Relaxed crystal structures

In16Ge15OsTe48 (P31m), relaxed in r2SCAN+rVV10:
{"group": "P31m", "cell": {"a": 14.258, "c": 14.456}, "sites": [["In", "2b", "1/3", "2/3", 0], ["In", "2b", "1/3", "2/3", 0.5004], ["In", "6d", 0.1664, 0.3333, 0.0012], ["In", "6d", 0.1656, 0.8326, 0.4952], ["Ge", "1a", 0, 0, 0.0851], ["Ge", "1a", 0, 0, 0.4485], ["Ge", "1a", 0, 0, 0.9187], ["Ge", "3c", 0.4999, 0, 0.4171], ["Ge", "3c", 0.5003, 0, 0.5836], ["Ge", "3c", 0.5004, 0, 0.9182], ["Ge", "3c", 0.5006, 0, 0.0846], ["Os", "1a", 0, 0, 0.6101], ["Te", "3c", 0.1737, 0, 0.1335], ["Te", "3c", 0.1742, 0, 0.634], ["Te", "3c", 0.3268, 0, 0.8693], ["Te", "3c", 0.3275, 0, 0.3644], ["Te", "3c", 0.6742, 0, 0.1335], ["Te", "3c", 0.6743, 0, 0.6324], ["Te", "3c", 0.8264, 0, 0.8697], ["Te", "3c", 0.8327, 0, 0.3723], ["Te", "6d", 0.173, 0.4973, 0.6313], ["Te", "6d", 0.1734, 0.6738, 0.8687], ["Te", "6d", 0.1739, 0.5005, 0.1325], ["Te", "6d", 0.1738, 0.673, 0.3675]]}

In15Ge16TcTe48 (C2), relaxed in r2SCAN+rVV10:
{"group": "C2", "cell": {"a": 14.266, "b": 24.699, "c": 14.39, "beta": 90.08}, "sites": [["In", "2a", 0, 0, 0], ["In", "2a", 0, 0.1665, 0], ["In", "2a", 0, 0.4999, 0], ["In", "2a", 0, 0.6669, 0], ["In", "2b", 0, 0.1674, 0.5], ["In", "2b", 0, 0.5011, 0.5], ["In", "2b", 0, 0.6667, 0.5], ["In", "4c", 0.2481, 0.4162, 0.5016], ["In", "4c", 0.2486, 0.75, 0.5002], ["In", "4c", 0.2498, 0.2502, 0.9999], ["In", "4c", 0.2496, 0.9169, 0.9999], ["Ge", "4c", 0.0002, 0.3334, 0.0835], ["Ge", "4c", 0.0003, 0.3335, 0.4164], ["Ge", "4c", 0.0001, 0.8337, 0.9164], ["Ge", "4c", 0.0006, 0.8351, 0.5834], ["Ge", "4c", 0.2472, 0.0827, 0.5839], ["Ge", "4c", 0.2485, 0.0828, 0.4173], ["Ge", "4c", 0.25, 0.0832, 0.0835], ["Ge", "4c", 0.2495, 0.0834, 0.9163], ["Tc", "2b", 0, 0.0023, 0.5], ["Te", "4c", 0.0705, 0.0774, 0.3759], ["Te", "4c", 0.076, 0.0833, 0.8671], ["Te", "4c", 0.0762, 0.5834, 0.8681], ["Te", "4c", 0.0792, 0.5835, 0.3668], ["Te", "4c", 0.0816, 0.9265, 0.3789], ["Te", "4c", 0.0861, 0.7482, 0.3671], ["Te", "4c", 0.0866, 0.2466, 0.8678], ["Te", "4c", 0.0866, 0.4202, 0.8677], ["Te", "4c", 0.0869, 0.4206, 0.3678], ["Te", "4c", 0.0868, 0.7467, 0.868], ["Te", "4c", 0.0867, 0.9204, 0.867], ["Te", "4c", 0.0878, 0.2468, 0.3674], ["Te", "4c", 0.1503, 0.996, 0.6196], ["Te", "4c", 0.161, 0.4976, 0.6328], ["Te", "4c", 0.1629, 0.1699, 0.1327], ["Te", "4c", 0.163, 0.1706, 0.6314], ["Te", "4c", 0.1633, 0.9965, 0.1328], ["Te", "4c", 0.164, 0.4966, 0.1329], ["Te", "4c", 0.1639, 0.6703, 0.1323], ["Te", "4c", 0.1645, 0.6695, 0.6327], ["Te", "4c", 0.1733, 0.3329, 0.6331], ["Te", "4c", 0.1734, 0.8339, 0.1328], ["Te", "4c", 0.1738, 0.3334, 0.1322], ["Te", "4c", 0.1736, 0.833, 0.6327]]}

AgIn16Ge16Te47 (P1), relaxed in r2SCAN+rVV10:
{"group": "P1", "cell": {"a": 14.298, "b": 14.324, "c": 14.327, "alpha": 90.22, "beta": 90.54, "gamma": 59.53}, "sites": [["In", "1a", 0.1667, 0.1667, 0], ["In", "1a", 0.3536, 0.832, -0.0235], ["In", "1a", 0.1716, 0.1669, 0.4978], ["In", "1a", 0.3364, 0.8301, 0.4982], ["In", "1a", 0.1718, 0.6451, -0.017], ["In", "1a", 0.3439, 0.3233, 0.0013], ["In", "1a", 0.1677, 0.6632, 0.5022], ["In", "1a", 0.3372, 0.33, 0.4988], ["In", "1a", 0.68, 0.1641, 0.0069], ["In", "1a", 0.8396, 0.8372, 0.0034], ["In", "1a", 0.6709, 0.1626, 0.4985], ["In", "1a", 0.836, 0.8299, 0.498], ["In", "1a", 0.6886, 0.6641, -0.0102], ["In", "1a", 0.8395, 0.3254, 0.0033], ["In", "1a", 0.6704, 0.6632, 0.4995], ["In", "1a", 0.8369, 0.3296, 0.4976], ["Ge", "1a", 0.0407, -0.0313, 0.1101], ["Ge", "1a", 0.0028, -0.005, 0.4117], ["Ge", "1a", 0.0052, -0.0038, 0.5799], ["Ge", "1a", 0.0152, -0.0109, 0.9408], ["Ge", "1a", 0.0067, 0.4976, 0.0815], ["Ge", "1a", 0.0031, 0.4958, 0.4159], ["Ge", "1a", 0.0035, 0.4965, 0.5838], ["Ge", "1a", 0.0059, 0.494, 0.9132], ["Ge", "1a", 0.508, -0.0049, 0.0824], ["Ge", "1a", 0.5029, -0.0031, 0.415], ["Ge", "1a", 0.5036, -0.0024, 0.583], ["Ge", "1a", 0.5084, -0.0017, 0.9143], ["Ge", "1a", 0.4951, 0.5069, 0.089], ["Ge", "1a", 0.5025, 0.4964, 0.4131], ["Ge", "1a", 0.5041, 0.4966, 0.5817], ["Ge", "1a", 0.5023, 0.5004, 0.9206], ["Ag", "1a", 0.2297, 0.8387, 0.1881], ["Te", "1a", 0.3235, 0.6705, 0.3678], ["Te", "1a", 0.0068, 0.1667, 0.1344], ["Te", "1a", 0.0022, 0.3235, 0.3645], ["Te", "1a", 0.3326, -0.0033, 0.1281], ["Te", "1a", 0.1777, -0.0103, 0.3586], ["Te", "1a", 0.1787, 0.8233, 0.6317], ["Te", "1a", 0.3278, 0.6711, 0.8641], ["Te", "1a", 0.0066, 0.1684, 0.6294], ["Te", "1a", 0.0012, 0.3236, 0.8648], ["Te", "1a", 0.3301, -0.0025, 0.6306], ["Te", "1a", 0.1758, -0.0012, 0.8674], ["Te", "1a", 0.1797, 0.3225, 0.1321], ["Te", "1a", 0.3293, 0.1706, 0.364], ["Te", "1a", 0.0086, 0.6708, 0.1295], ["Te", "1a", 0.0029, 0.8213, 0.365], ["Te", "1a", 0.3227, 0.5025, 0.1303], ["Te", "1a", 0.1751, 0.4969, 0.3669], ["Te", "1a", 0.1788, 0.3228, 0.6328], ["Te", "1a", 0.3317, 0.1693, 0.8662], ["Te", "1a", 0.003, 0.6702, 0.6333], ["Te", "1a", 0.0069, 0.8261, 0.8705], ["Te", "1a", 0.3325, 0.4954, 0.6327], ["Te", "1a", 0.1825, 0.4832, 0.8583], ["Te", "1a", 0.6806, 0.8199, 0.1318], ["Te", "1a", 0.829, 0.6697, 0.3657], ["Te", "1a", 0.5107, 0.1663, 0.1353], ["Te", "1a", 0.5021, 0.3233, 0.3647], ["Te", "1a", 0.8446, -0.0044, 0.1376], ["Te", "1a", 0.6759, -0.004, 0.3647], ["Te", "1a", 0.6785, 0.8235, 0.6316], ["Te", "1a", 0.8394, 0.6729, 0.8607], ["Te", "1a", 0.505, 0.17, 0.6324], ["Te", "1a", 0.5093, 0.3234, 0.8719], ["Te", "1a", 0.8332, -0.0044, 0.6308], ["Te", "1a", 0.6807, 0.0003, 0.868], ["Te", "1a", 0.6731, 0.3344, 0.1391], ["Te", "1a", 0.8283, 0.1708, 0.3644], ["Te", "1a", 0.4611, 0.6969, 0.1384], ["Te", "1a", 0.5029, 0.8235, 0.3661], ["Te", "1a", 0.8326, 0.4981, 0.1314], ["Te", "1a", 0.6737, 0.4998, 0.3645], ["Te", "1a", 0.6791, 0.3227, 0.6317], ["Te", "1a", 0.8424, 0.1596, 0.8752], ["Te", "1a", 0.5038, 0.6699, 0.6315], ["Te", "1a", 0.5178, 0.8219, 0.8567], ["Te", "1a", 0.8307, 0.496, 0.6322], ["Te", "1a", 0.677, 0.497, 0.8713]]}

In15Ge16ReTe48 (C2), relaxed in r2SCAN+rVV10:
{"group": "C2", "cell": {"a": 14.263, "b": 24.72, "c": 14.379, "beta": 90.09}, "sites": [["In", "2a", 0, 0, 0], ["In", "2a", 0, 0.1663, 0], ["In", "2a", 0, 0.4999, 0], ["In", "2a", 0, 0.6665, 0], ["In", "2b", 0, 0.4998, 0.5], ["In", "2b", 0, 0.6659, 0.5], ["In", "2b", 0, 0.9977, 0.5], ["In", "4c", 0.2478, 0.7508, 0.5012], ["In", "4c", 0.2488, 0.4174, 0.5004], ["In", "4c", 0.2495, 0.2496, 0.9999], ["In", "4c", 0.2498, 0.9163, 0.9999], ["Ge", "4c", 0.0002, 0.3318, 0.5834], ["Ge", "4c", 0.0003, 0.3329, 0.0837], ["Ge", "4c", 0.0002, 0.833, 0.0836], ["Ge", "4c", 0.0002, 0.8332, 0.4163], ["Ge", "4c", 0.2474, 0.0844, 0.5836], ["Ge", "4c", 0.2478, 0.0834, 0.4167], ["Ge", "4c", 0.2497, 0.083, 0.0836], ["Ge", "4c", 0.2495, 0.0833, 0.9163], ["Re", "2b", 0, 0.1686, 0.5], ["Te", "4c", 0.0682, 0.0893, 0.6171], ["Te", "4c", 0.0764, 0.083, 0.1331], ["Te", "4c", 0.0767, 0.5834, 0.1323], ["Te", "4c", 0.0785, 0.5839, 0.6328], ["Te", "4c", 0.0806, 0.2394, 0.6216], ["Te", "4c", 0.0856, 0.4189, 0.6329], ["Te", "4c", 0.0856, 0.7461, 0.6332], ["Te", "4c", 0.087, 0.2461, 0.133], ["Te", "4c", 0.0873, 0.4197, 0.1323], ["Te", "4c", 0.0871, 0.7462, 0.1322], ["Te", "4c", 0.087, 0.9198, 0.1323], ["Te", "4c", 0.0875, 0.9197, 0.6328], ["Te", "4c", 0.1506, 0.1704, 0.378], ["Te", "4c", 0.1625, 0.1698, 0.8669], ["Te", "4c", 0.1625, 0.9966, 0.8671], ["Te", "4c", 0.1629, 0.4962, 0.8682], ["Te", "4c", 0.1632, 0.6702, 0.3681], ["Te", "4c", 0.164, 0.6699, 0.8672], ["Te", "4c", 0.1655, 0.4979, 0.3666], ["Te", "4c", 0.1661, 0.9957, 0.3658], ["Te", "4c", 0.1731, 0.3327, 0.8671], ["Te", "4c", 0.1734, 0.833, 0.8677], ["Te", "4c", 0.1738, 0.3343, 0.3684], ["Te", "4c", 0.174, 0.8336, 0.3673]]}

In15RhGe16Te48 (P312), relaxed in r2SCAN+rVV10:
{"group": "P312", "cell": {"a": 14.239, "c": 14.412}, "sites": [["In", "1a", 0, 0, 0], ["In", "1b", 0, 0, 0.5], ["In", "1c", "1/3", "2/3", 0], ["In", "3j", 0.4997, 0.5003, 0], ["In", "3j", 0.8331, 0.1669, 0], ["In", "3k", 0.5008, 0.4992, 0.5], ["In", "3k", 0.8346, 0.1654, 0.5], ["Rh", "1d", "1/3", "2/3", 0.5], ["Ge", "2i", "2/3", "1/3", 0.0834], ["Ge", "2i", "2/3", "1/3", 0.4165], ["Ge", "6l", 0.1666, 0.3336, 0.0835], ["Ge", "6l", 0.1691, 0.3387, 0.4168], ["Te", "6l", 0.1674, 0.0036, 0.6328], ["Te", "6l", 0.1671, 0.0074, 0.132], ["Te", "6l", 0.1667, 0.5073, 0.1327], ["Te", "6l", 0.1815, 0.5239, 0.6196], ["Te", "6l", 0.3395, 0.0079, 0.3675], ["Te", "6l", 0.3404, 0.0061, 0.867], ["Te", "6l", 0.492, 0.1595, 0.6324], ["Te", "6l", 0.4929, 0.1595, 0.1322]]}

In16Ge15RuTe48 (P31m), relaxed in r2SCAN+rVV10:
{"group": "P31m", "cell": {"a": 14.255, "c": 14.446}, "sites": [["In", "2b", "1/3", "2/3", 0], ["In", "2b", "1/3", "2/3", 0.5003], ["In", "6d", 0.1663, 0.3332, 0.001], ["In", "6d", 0.1656, 0.8331, 0.4955], ["Ge", "1a", 0, 0, 0.0851], ["Ge", "1a", 0, 0, 0.4518], ["Ge", "1a", 0, 0, 0.9185], ["Ge", "3c", 0.5001, 0, 0.4171], ["Ge", "3c", 0.5004, 0, 0.5837], ["Ge", "3c", 0.5004, 0, 0.9181], ["Ge", "3c", 0.5006, 0, 0.0846], ["Ru", "1a", 0, 0, 0.6131], ["Te", "3c", 0.1737, 0, 0.1334], ["Te", "3c", 0.1746, 0, 0.6328], ["Te", "3c", 0.3268, 0, 0.869], ["Te", "3c", 0.3277, 0, 0.3643], ["Te", "3c", 0.6743, 0, 0.1335], ["Te", "3c", 0.6745, 0, 0.6325], ["Te", "3c", 0.8265, 0, 0.8693], ["Te", "3c", 0.8338, 0, 0.3731], ["Te", "6d", 0.173, 0.4973, 0.6314], ["Te", "6d", 0.1734, 0.6737, 0.8686], ["Te", "6d", 0.1739, 0.5005, 0.1325], ["Te", "6d", 0.1738, 0.6733, 0.3676]]}

PdIn16Ge16Te47 (Cm), relaxed in r2SCAN+rVV10:
{"group": "Cm", "cell": {"a": 14.15, "b": 24.75, "c": 14.459, "beta": 90.01}, "sites": [["Pd", "2a", 0, 0, 0], ["In", "4b", 0.0084, 0.0856, 0.8846], ["In", "4b", 0.017, 0.0835, 0.4058], ["In", "4b", 0.017, 0.4169, 0.4037], ["In", "4b", 0.0253, 0.4191, 0.9115], ["In", "4b", 0.2646, 0.1662, 0.9114], ["In", "4b", 0.267, 0.1668, 0.4055], ["In", "4b", 0.2665, 0.3344, 0.9058], ["In", "4b", 0.2677, 0.3331, 0.4034], ["Ge", "2a", 0.2618, 0, 0.9936], ["Ge", "2a", 0.2649, 0, 0.8264], ["Ge", "2a", 0.266, 0, 0.3222], ["Ge", "2a", 0.2665, 0, 0.4888], ["Ge", "2a", 0.767, 0, 0.4872], ["Ge", "2a", 0.7678, 0, 0.3209], ["Ge", "2a", 0.7746, 0, 0.8298], ["Ge", "2a", 0.8222, 0, 0.9919], ["Ge", "4b", 0.0161, 0.2514, 0.8241], ["Ge", "4b", 0.0169, 0.2503, 0.9905], ["Ge", "4b", 0.0175, 0.2507, 0.4876], ["Ge", "4b", 0.018, 0.2506, 0.3212], ["Te", "2a", 0.091, 0, 0.2744], ["Te", "2a", 0.0957, 0, 0.762], ["Te", "2a", 0.4377, 0, 0.0435], ["Te", "2a", 0.4413, 0, 0.5372], ["Te", "2a", 0.5932, 0, 0.2715], ["Te", "2a", 0.5992, 0, 0.7788], ["Te", "2a", 0.941, 0, 0.5373], ["Te", "4b", 0.1033, 0.3376, 0.7746], ["Te", "4b", 0.1042, 0.1635, 0.2732], ["Te", "4b", 0.1048, 0.3373, 0.2715], ["Te", "4b", 0.106, 0.1655, 0.7726], ["Te", "4b", 0.1547, 0.0799, 0.0391], ["Te", "4b", 0.1805, 0.0871, 0.5378], ["Te", "4b", 0.1802, 0.4131, 0.5354], ["Te", "4b", 0.1919, 0.2506, 0.039], ["Te", "4b", 0.1918, 0.2505, 0.537], ["Te", "4b", 0.2, 0.4197, 0.0338], ["Te", "4b", 0.3416, 0.2495, 0.7765], ["Te", "4b", 0.3435, 0.2495, 0.2723], ["Te", "4b", 0.3475, 0.4125, 0.7615], ["Te", "4b", 0.3523, 0.0868, 0.2728], ["Te", "4b", 0.3549, 0.0867, 0.7826], ["Te", "4b", 0.3556, 0.4135, 0.272], ["Te", "4b", 0.4304, 0.336, 0.5364], ["Te", "4b", 0.4306, 0.1627, 0.5371], ["Te", "4b", 0.431, 0.3372, 0.0356], ["Te", "4b", 0.4342, 0.1608, 0.0402]]}

AuIn16Ge16Te47 (Cm), relaxed in r2SCAN+rVV10:
{"group": "Cm", "cell": {"a": 14.285, "b": 24.705, "c": 14.379, "beta": 90.46}, "sites": [["Au", "2a", 0, 0, 0], ["In", "4b", 0.0582, 0.0834, 0.3899], ["In", "4b", 0.0588, 0.4166, 0.3909], ["In", "4b", 0.0625, 0.4174, 0.8926], ["In", "4b", 0.0638, 0.0827, 0.8838], ["In", "4b", 0.309, 0.1667, 0.3906], ["In", "4b", 0.3088, 0.3331, 0.3912], ["In", "4b", 0.3105, 0.3344, 0.8931], ["In", "4b", 0.3117, 0.1673, 0.8922], ["Ge", "2a", 0.3071, 0, 0.3043], ["Ge", "2a", 0.3088, 0, 0.472], ["Ge", "2a", 0.3106, 0, 0.9744], ["Ge", "2a", 0.3122, 0, 0.8068], ["Ge", "2a", 0.8081, 0, 0.3075], ["Ge", "2a", 0.8095, 0, 0.4748], ["Ge", "2a", 0.8115, 0, 0.8265], ["Ge", "2a", 0.825, 0, 0.9958], ["Ge", "4b", 0.0584, 0.2499, 0.3083], ["Ge", "4b", 0.0595, 0.2498, 0.4755], ["Ge", "4b", 0.0599, 0.2497, 0.8088], ["Ge", "4b", 0.0611, 0.2485, 0.976], ["Te", "2a", 0.1325, 0, 0.2558], ["Te", "2a", 0.141, 0, 0.7504], ["Te", "2a", 0.4824, 0, 0.5225], ["Te", "2a", 0.4835, 0, 0.0254], ["Te", "2a", 0.6342, 0, 0.2588], ["Te", "2a", 0.641, 0, 0.7636], ["Te", "2a", 0.9836, 0, 0.5228], ["Te", "4b", 0.1447, 0.1633, 0.2586], ["Te", "4b", 0.1448, 0.3366, 0.259], ["Te", "4b", 0.1467, 0.3363, 0.7597], ["Te", "4b", 0.1481, 0.1635, 0.7583], ["Te", "4b", 0.2212, 0.0856, 0.0234], ["Te", "4b", 0.223, 0.0867, 0.5219], ["Te", "4b", 0.2233, 0.4132, 0.5236], ["Te", "4b", 0.2238, 0.4132, 0.0254], ["Te", "4b", 0.2334, 0.2498, 0.5239], ["Te", "4b", 0.2351, 0.2494, 0.0245], ["Te", "4b", 0.3848, 0.2502, 0.2587], ["Te", "4b", 0.3863, 0.2508, 0.7598], ["Te", "4b", 0.3946, 0.0869, 0.2575], ["Te", "4b", 0.3946, 0.4135, 0.2575], ["Te", "4b", 0.3948, 0.415, 0.7619], ["Te", "4b", 0.3986, 0.0873, 0.7606], ["Te", "4b", 0.4729, 0.1633, 0.5235], ["Te", "4b", 0.4729, 0.3371, 0.5237], ["Te", "4b", 0.475, 0.1641, 0.0247], ["Te", "4b", 0.4749, 0.3393, 0.0231]]}
